Relaxed crystal structures

Cu2HgGeS4 (I-4), relaxed in r2SCAN:
{"group": "I-4", "cell": {"a": 5.414, "c": 10.892}, "sites": [["Cu", "2a", 0, 0, 0], ["Cu", "2c", 0, 0.5, 0.25], ["Hg", "2d", 0, 0.5, 0.75], ["Ge", "2b", 0, 0, 0.5], ["S", "8g", 0.2329, 0.2755, 0.1153]]}

Cu2ZnSnS4 (Pc), relaxed in r2SCAN:
{"group": "Pn", "cell": {"a": 7.633, "b": 6.597, "c": 6.3, "beta": 89.96}, "sites": [["Cu", "2a", 0.25, 0.335, 0], ["Zn", "2a", 0.7514, 0.3322, -0.0033], ["Cu", "2a", 0.0017, 0.8348, 0.0004], ["Sn", "2a", 0.0014, 0.1673, 0.4966], ["S", "2a", 0.2632, 0.3367, 0.3632], ["S", "2a", 0.7398, 0.3394, 0.3692], ["S", "2a", 0.0051, 0.1659, 0.8843], ["S", "2a", 0.9973, 0.821, 0.3635]]}

Cu2HgSiS4 (I-4), relaxed in r2SCAN:
{"group": "I-4", "cell": {"a": 5.361, "c": 10.725}, "sites": [["Cu", "2a", 0, 0, 0], ["Cu", "2c", 0, 0.5, 0.25], ["Hg", "2d", 0, 0.5, 0.75], ["Si", "2b", 0, 0, 0.5], ["S", "8g", 0.2439, 0.2851, 0.1112]]}

Cu2CdGeS4 (I-4), relaxed in r2SCAN:
{"group": "I-4", "cell": {"a": 5.4, "c": 10.882}, "sites": [["Cu", "2a", 0, 0, 0], ["Cu", "2c", 0, 0.5, 0.25], ["Cd", "2d", 0, 0.5, 0.75], ["Ge", "2b", 0, 0, 0.5], ["S", "8g", 0.236, 0.2738, 0.1161]]}

Cu2SbAsS4 (P21/m), relaxed in r2SCAN:
{"group": "P2_1/m", "cell": {"a": 6.008, "b": 3.71, "c": 14.532, "beta": 91.07}, "sites": [["Sb", "2e", 0.2289, 0.25, 0.067], ["Cu", "2e", 0.7488, 0.75, 0.1811], ["S", "2e", 0.6268, 0.25, 0.1013], ["S", "2e", 0.1285, 0.75, 0.1811], ["As", "2e", 0.7571, 0.25, 0.4264], ["Cu", "2e", 0.2575, 0.75, 0.3306], ["S", "2e", 0.1206, 0.25, 0.4013], ["S", "2e", 0.633, 0.75, 0.3281]]}

Cu2SbAsS4 (P21/c), relaxed in r2SCAN:
{"group": "P2_1/c", "cell": {"a": 7.411, "b": 14.451, "c": 5.991, "beta": 89.96}, "sites": [["Sb", "4e", 0.1317, 0.0558, 0.241], ["As", "4e", 0.6259, 0.0787, 0.2329], ["Cu", "4e", 0.3834, 0.1715, 0.7558], ["Cu", "4e", 0.8675, 0.1781, 0.7472], ["S", "4e", 0.1235, 0.1002, 0.6322], ["S", "4e", 0.6278, 0.0977, 0.608], ["S", "4e", 0.3875, 0.1776, 0.1334], ["S", "4e", 0.8672, 0.1737, 0.1259]]}

Cu2CdGeS4 (P-42c), relaxed in r2SCAN:
{"group": "P-42c", "cell": {"a": 5.403, "c": 10.907}, "sites": [["Cu", "2e", 0, 0, 0], ["Cd", "2f", 0.5, 0.5, 0], ["Ge", "2b", 0.5, 0, 0.25], ["Cu", "2d", 0, 0.5, 0.25], ["S", "8n", 0.2386, 0.2288, 0.1337]]}
